Relaxed surfaces of Ag3AuSe2 (I4132)

Miller indices refer to the conventional cell with roughly a = 10.0 Å. A slab's termination, or an adsorbate's site, needn't be the most stable one. Unless it was free, the lattice is the bulk crystal's, which may come from another functional.

A (110) slab (24 Ag, 8 Au and 16 Se atoms), relaxed in r2SCAN with the first 20 atoms held:
48
Lattice="8.6891 0 0 -2.8964 8.1922 0 0 0 28.5893" pbc="T T F"
Ag 3.598 0.528 11.607
Ag -2.15 7.664 11.607
Se 5.895 1.759 12.521
Au 5.069 4.096 12.521
Se 4.242 6.433 12.521
Se 1.346 1.904 12.771
Se 0.102 6.289 12.771
Ag -0.746 3.6 13.38
Ag 2.195 4.592 13.38
Ag 3.643 2.08 14.295
Ag 6.495 6.113 14.295
Ag 6.495 1.552 15.209
Ag 3.643 6.64 15.209
Se 0.102 0.144 15.818
Se 1.346 8.048 15.818
Se -1.142 4.096 16.068
Se 2.59 4.096 16.068
Au 5.069 4.096 16.068
Ag 2.195 1.52 16.982
Ag -0.746 6.672 16.982
Ag -1.949 6.243 8.068
Ag 0.913 2.662 8.321
Ag 0.836 5.618 8.415
Se 7.213 3.851 8.655
Se 3.128 4.127 8.665
Se 8.454 0.231 8.794
Se 1.781 8.11 8.944
Au 2.263 0.272 9.009
Ag 5.057 2.477 9.838
Ag 4.897 5.675 10.001
Ag 7.977 1.978 10.823
Au 2.306 3.132 10.813
Au -0.807 5.03 10.789
Ag 2.153 6.231 10.827
Au 5.126 1.132 17.8
Ag -0.654 2.06 17.766
Ag 2.084 6.133 17.762
Au 5.057 7.023 17.776
Ag 3.522 3.732 18.589
Ag 6.591 4.647 18.751
Se 0.189 5.858 19.646
Au -0.951 8.016 19.58
Se 1.152 2.192 19.795
Se 6.014 2.156 19.934
Se 4.392 5.916 19.924
Ag 2.223 7.58 20.174
Ag 7.932 0.3 20.268
Ag 3.602 1.804 20.521

A (110) slab (24 Ag, 8 Au and 16 Se atoms), relaxed in r2SCAN with the first 18 atoms held:
48
Lattice="8.6891 0 0 -2.8964 8.1922 0 0 0 27.6751" pbc="T T F"
Se 5.895 1.759 11.607
Au 5.069 4.096 11.607
Se 4.242 6.433 11.607
Se 1.346 1.904 11.857
Se 0.102 6.289 11.857
Ag -0.746 3.6 12.466
Ag 2.195 4.592 12.466
Ag 3.643 2.08 13.38
Ag 6.495 6.113 13.38
Ag 6.495 1.552 14.295
Ag 3.643 6.64 14.295
Se 0.102 0.144 14.904
Se 1.346 8.048 14.904
Se -1.142 4.096 15.154
Se 2.59 4.096 15.154
Au 5.069 4.096 15.154
Ag 2.195 1.52 16.068
Ag -0.746 6.672 16.068
Ag 0.846 2.49 7.498
Ag 0.602 5.702 7.498
Se 7.191 3.972 7.789
Se 2.946 4.22 7.789
Au 2.172 0 7.994
Se 8.41 0.003 7.99
Se 1.727 8.189 7.99
Ag 4.987 2.575 8.766
Ag 5.15 5.618 8.766
Ag 7.839 1.974 9.751
Ag 2.298 6.218 9.751
Au 2.261 3.145 9.915
Au -0.812 5.047 9.915
Ag 3.63 0.51 10.52
Ag -2.182 7.682 10.52
Ag -0.63 2.01 16.817
Ag 2.078 6.182 16.817
Au 5.104 1.152 16.879
Au 5.034 7.04 16.879
Ag 3.536 3.705 17.624
Ag 6.601 4.487 17.624
Au 2.172 0 18.672
Se 1.154 2.271 18.927
Se 0.294 5.922 18.927
Se 5.957 2.194 19.06
Se 4.181 5.998 19.06
Ag 7.99 0.377 19.348
Ag 2.148 7.815 19.348
Ag 3.557 2.139 19.871
Ag -2.109 6.053 19.871

A (310) slab (48 Ag, 16 Au and 32 Se atoms), relaxed in r2SCAN with the first 37 atoms held:
96
Lattice="10.0333 0 0 -5.0167 15.8641 0 0 0 26.7313" pbc="T T F"
Se -0.177 3.397 11.054
Se 2.685 11.329 11.054
Au 3.762 7.139 11.166
Se -2.685 11.217 11.39
Ag -2.508 8.341 11.526
Ag 0 12.258 11.55
Au 1.254 1.586 11.959
Ag 1.293 5.552 11.959
Ag 6.232 5.552 11.959
Au 1.254 9.518 11.959
Ag 7.525 2.764 12.392
Ag 5.017 14.711 12.368
Se 2.331 15.752 12.529
Au 3.762 3.966 12.752
Se -0.177 7.708 12.864
Se -2.331 15.64 12.864
Se 5.194 8.044 12.976
Ag 5.017 1.226 13.161
Ag 2.508 13.076 13.186
Ag -1.216 10.312 13.546
Ag 3.724 10.312 13.546
Ag 0 3.533 13.93
Ag 2.508 7.548 13.906
Se 5.194 12.579 14.115
Se 7.702 4.983 14.227
Se -0.177 12.915 14.227
Au 8.779 0.793 14.339
Se 2.331 4.871 14.563
Ag 2.508 1.995 14.699
Ag 5.017 5.912 14.723
Au 6.271 3.173 15.132
Au 1.254 11.105 15.132
Ag -3.801 15.071 15.132
Ag 1.293 15.071 15.132
Ag 0 8.365 15.541
Ag -2.508 12.282 15.565
Se -2.685 9.407 15.702
Se 6.936 2.365 6.778
Se 2.435 1.521 7.089
Se -0.302 10.529 7.055
Se 4.863 9.842 7.577
Ag 9.195 1.988 7.944
Ag -1.066 8.308 7.997
Ag 7.454 4.375 8.113
Ag 0.021 12.838 8.135
Ag 4.64 2.661 8.304
Au -1.176 15.642 8.261
Au 1.005 0.023 8.503
Ag 6.689 0.524 8.508
Ag 3.218 8.211 8.534
Au 6.233 8.095 8.619
Ag 1.346 10.358 9.039
Ag 5.648 11.874 8.953
Ag 1.657 2.833 9.216
Ag 5.12 5.492 9.223
Au -1.611 10.843 9.223
Se 2.464 5.879 9.316
Se 7.932 6.437 9.452
Se 4.734 14.201 9.68
Se 0.415 14.607 9.846
Ag 0.612 7.603 10.067
Ag 8.846 0.829 10.475
Ag -2.65 13.877 10.551
Ag 3.722 1.064 10.672
Ag 4.963 9.781 10.73
Se 5.285 3.245 10.9
Au 3.737 13.659 15.83
Se 2.649 9.254 15.934
Se 4.839 1.419 16.088
Se 0.221 1.696 16.116
Ag 8.651 3.784 16.517
Ag 4.708 11.009 16.474
Ag 3.877 4.021 16.649
Ag 7.74 6.857 16.777
Ag 0.232 12.943 17.227
Se 4.947 6.467 17.336
Se -2.25 14.466 17.307
Au -1.351 10.448 17.488
Se 0.558 6.525 17.627
Se 2.412 14.637 17.692
Ag 5.032 15.236 17.92
Ag 7.545 1.337 18.037
Ag 5.806 8.853 18.008
Au -3.688 12.702 18.242
Au 6.295 4.725 18.372
Ag 2.531 11.227 18.516
Ag 1.95 4.629 18.646
Ag 0.704 8.853 18.627
Ag 2.465 0.62 18.738
Ag 4.759 2.366 18.709
Ag 0.135 2.325 18.934
Au -0.939 5.058 18.882
Se 4.975 10.947 19.237
Se 0.101 11.251 19.318
Se 7.636 3.209 19.83
Se 2.554 2.678 20.119

A (211) slab (36 Ag, 12 Au and 24 Se atoms), relaxed in r2SCAN with the first 35 atoms held:
72
Lattice="8.6891 0 0 0 14.1893 0 0 0 28.7048" pbc="T T F"
Se 5.895 0 11.504
Se 1.346 13.939 11.648
Ag 7.987 1.774 11.824
Ag 3.598 5.321 11.761
Ag 7.943 8.868 11.761
Ag 3.643 12.416 11.824
Se 5.895 6.845 11.937
Se 1.346 7.095 12.081
Ag 5.046 2.633 12.32
Ag 0.746 4.407 12.289
Au 2.172 1.774 12.816
Ag 3.643 8.009 13.313
Ag 7.943 13.33 13.344
Se 7.139 3.797 13.696
Au 5.069 0 13.84
Se 2.59 10.642 13.84
Au 5.069 10.642 13.84
Se 7.547 10.642 13.84
Se 2.998 3.797 13.985
Ag 2.195 13.33 14.337
Ag 6.495 8.009 14.368
Au 7.965 1.774 14.864
Ag 5.091 2.633 15.361
Ag 0.702 4.407 15.392
Se 0.102 7.095 15.6
Se 4.242 6.845 15.744
Ag 2.15 1.774 15.857
Ag 6.539 5.321 15.92
Ag 2.195 8.868 15.92
Ag 6.495 12.416 15.857
Se 0.102 13.939 16.033
Se 4.242 0 16.177
Ag 7.943 9.728 16.416
Ag 3.643 11.501 16.385
Au 5.069 8.868 16.912
Se 2.31 7.057 7.073
Se 6.908 6.755 7.53
Ag 3.389 4.95 8.023
Ag 0.481 5.254 7.96
Ag 4.618 7.824 8.172
Ag 2.127 9.452 8.314
Au 8.122 8.531 8.693
Ag 6.297 10.508 8.811
Se 4.549 3.082 9.507
Ag 5.629 5.479 9.522
Se 3.95 10.883 9.557
Au 2.094 6.998 9.684
Se 0.093 10.758 9.669
Se 8.342 3.472 9.765
Au 2.097 3.292 9.867
Ag 8.095 6.126 10.448
Ag 3.484 0.818 10.45
Au 4.92 8.904 10.839
Ag 2.041 9.746 11.354
Ag 6.587 11.543 11.393
Ag 6.544 0.987 17.273
Ag 2.245 6.392 17.691
Se 1.419 10.842 17.817
Se 5.436 3.412 17.925
Au 7.869 3.564 17.851
Au 7.935 6.995 17.929
Ag 0.632 1.184 18.126
Se 1.707 3.607 18.067
Se 5.989 10.898 18.085
Ag 5.122 6.027 18.413
Au 2.688 9.039 18.898
Ag 8.246 9.536 19.258
Ag 0.471 5.125 19.764
Ag 5.44 8.985 19.776
Se 3.65 7.176 20.336
Se 7.413 7.064 20.411
Ag 1.162 7.593 20.684

A (100) slab (36 Ag, 12 Au and 24 Se atoms), relaxed in r2SCAN with the first 28 atoms held:
72
Lattice="10.0333 0 0 0 10.0333 0 0 0 29.5272" pbc="T T F"
Ag 5.017 7.525 12.217
Au 3.762 1.254 12.255
Ag 0 2.508 12.294
Au 6.271 3.762 12.255
Se 0.177 5.194 13.333
Se 9.856 9.856 13.333
Ag 7.525 1.293 13.509
Ag 2.508 3.724 13.509
Ag 7.525 6.232 13.509
Ag 2.508 8.818 13.509
Se 4.84 5.194 13.686
Se 5.194 9.856 13.686
Ag 5.017 2.508 14.725
Au 1.254 1.254 14.764
Au 8.779 3.762 14.764
Ag 0 7.525 14.802
Se 2.685 7.348 15.841
Se 7.348 7.702 15.841
Ag 3.724 0 16.018
Ag 8.818 0 16.018
Ag 1.216 5.017 16.018
Ag 6.309 5.017 16.018
Se 7.348 2.331 16.195
Se 2.685 2.685 16.195
Ag 0 2.508 17.233
Au 8.779 6.271 17.272
Ag 5.017 7.525 17.311
Au 1.254 8.779 17.272
Se 0.25 4.779 7.446
Ag 2.374 0.261 8.054
Se 5 0.027 8.15
Se 4.762 5.124 8.253
Se 9.903 0.314 8.419
Au 8.427 6.012 8.363
Ag 7.564 9.047 8.526
Ag 9.563 2.943 9.085
Ag 4.412 2.365 9.176
Ag 6.773 3.855 9.195
Ag 1.533 5.662 9.4
Au 6.136 6.676 9.621
Ag 9.983 7.985 9.74
Au 3.79 8.611 9.776
Ag 6.005 0.083 10.817
Ag 1.245 0.172 10.849
Se 7.69 2.196 10.923
Se 2.335 2.738 10.873
Ag 3.994 4.983 10.858
Ag 8.965 5.198 10.977
Se 2.289 7.307 11.237
Se 7.642 7.819 11.242
Se 5.235 0.219 18.291
Se 4.723 4.9 18.285
Ag 7.343 3.576 18.551
Se 0.312 4.851 18.604
Se 9.804 0.174 18.655
Ag 2.336 1.263 18.679
Ag 2.426 6.537 18.71
Ag 7.558 8.548 18.669
Ag 4.557 2.558 19.787
Au 3.931 8.752 19.751
Au 5.866 6.406 19.906
Ag 6.88 0.976 20.127
Ag 8.687 5.769 20.333
Ag 9.599 2.979 20.442
Ag 0.143 8.13 20.352
Ag 3.495 4.978 21.001
Se 2.194 2.638 21.108
Au 6.529 4.115 21.164
Se 7.418 7.78 21.274
Se 2.481 7.542 21.377
Ag 2.248 0.134 21.473
Se 7.763 2.259 22.081

A (411) slab (60 Ag, 20 Au and 40 Se atoms), relaxed in r2SCAN with the first 52 atoms held:
120
Lattice="14.1893 0 0 -7.0946 15.05 0 0 0 27.9071" pbc="T T F"
Au 0 2.926 11.589
Au 10.642 2.926 11.589
Ag 5.321 10.439 11.625
Ag -1.774 10.464 11.552
Ag 13.33 0.026 11.893
Ag 4.407 7.551 11.893
Se 7.095 8.184 11.93
Se 3.797 0.895 12.013
Au -5.321 12.124 12.18
Se 10.642 0.541 12.263
Se -0.25 8.302 12.347
Ag 8.009 1.698 12.485
Ag 9.728 9.223 12.485
Ag 1.774 6.284 12.735
Ag 8.868 6.258 12.808
Ag 2.633 3.319 13.058
Ag 0.914 10.844 13.058
Se 6.845 4.24 13.196
Se 3.547 12 13.279
Au 1.774 0.418 13.362
Se -3.297 11.647 13.529
Se 0 4.357 13.612
Ag 11.501 4.991 13.649
Ag 6.235 12.516 13.649
Ag 12.416 2.103 13.917
Ag 5.321 2.077 13.99
Au 3.547 9.615 13.954
Au 7.095 9.615 13.954
Ag 6.235 6.715 14.258
Ag -2.688 14.24 14.258
Se 0 14.873 14.295
Se -3.297 7.584 14.378
Au 8.868 3.762 14.545
Se 3.547 7.23 14.628
Se 6.845 14.991 14.711
Ag 9.728 0.862 14.849
Ag 0.914 8.387 14.849
Ag -5.321 12.973 15.1
Ag 1.774 12.947 15.172
Ag 0.914 2.483 15.422
Ag -4.461 10.008 15.422
Se 3.547 3.639 15.644
Se -0.25 10.928 15.56
Au 8.868 7.107 15.727
Se 10.892 3.285 15.894
Ag 6.235 4.155 16.014
Se 7.095 11.046 15.977
Ag 4.407 11.68 16.014
Au 3.547 1.254 16.318
Au 7.095 1.254 16.318
Ag 5.321 8.792 16.282
Ag -1.774 8.766 16.355
Se 0.333 10.223 7.12
Se 10.934 1.792 7.322
Se -3.464 13.446 7.734
Se -0.585 5.796 7.985
Ag 0.941 8.056 8.33
Au 8.821 1.664 8.528
Ag -1.596 9.319 8.475
Ag -0.671 3.357 8.745
Ag 10.746 3.859 8.773
Ag -1.233 14.016 9.043
Au -3.474 11.328 9.056
Ag 3.501 7.199 9.232
Au 0.236 11.549 9.153
Ag -5.583 13.163 9.205
Au 1.422 5.344 9.315
Ag 3.333 0.206 9.531
Se 3.74 9.667 9.62
Ag 11.531 0.916 9.674
Se 0.341 1.209 9.71
Se 6.81 1.467 9.904
Se -3.698 8.99 9.901
Ag 5.266 3.411 10.04
Ag 2.406 2.763 10.104
Ag 8.123 10.221 10.186
Ag -1.073 6.929 10.277
Ag 1.835 14.593 10.468
Ag 8.139 3.886 10.561
Se 3.522 5.073 10.764
Ag 2.527 11.758 10.761
Se 6.778 12.566 10.838
Se 10.484 5.316 10.873
Au 1.794 8.894 11.038
Se 0.014 12.84 11.265
Ag -2.764 13.234 11.314
Ag 11.355 5.95 16.649
Ag -0.954 13.353 16.682
Se 0.096 6.501 16.781
Au 1.839 10.445 16.801
Se 3.65 14.189 16.93
Se 6.799 6.67 17.071
Se -3.721 13.925 17.056
Ag 0.984 0.243 17.244
Ag 2.501 7.665 17.252
Ag 1.896 4.716 17.404
Ag 9.621 1.814 17.69
Ag 8.86 4.768 17.661
Ag 7.956 9.022 17.692
Ag 12.364 0.814 17.786
Se -0.252 2.725 17.92
Se -3.922 10.362 18.005
Au 1.5 14.258 18.162
Se 7.19 2.754 18.294
Ag 4.366 3.259 18.307
Se 3.893 9.846 18.265
Au 10.412 7.94 18.588
Ag -1.31 4.96 18.801
Au -0.081 7.67 18.93
Ag 2.69 12.054 18.986
Ag 3.287 0.307 19.178
Au 1.686 2.595 19.365
Ag -1.89 9.831 19.389
Se -0.54 13.706 19.367
Se 10.536 5.665 19.454
Ag 2.009 9.365 19.812
Ag 5.82 1.077 19.898
Ag 0.138 11.484 20.292
Se 3.685 2.399 20.751
Se -0.121 9.011 21.073
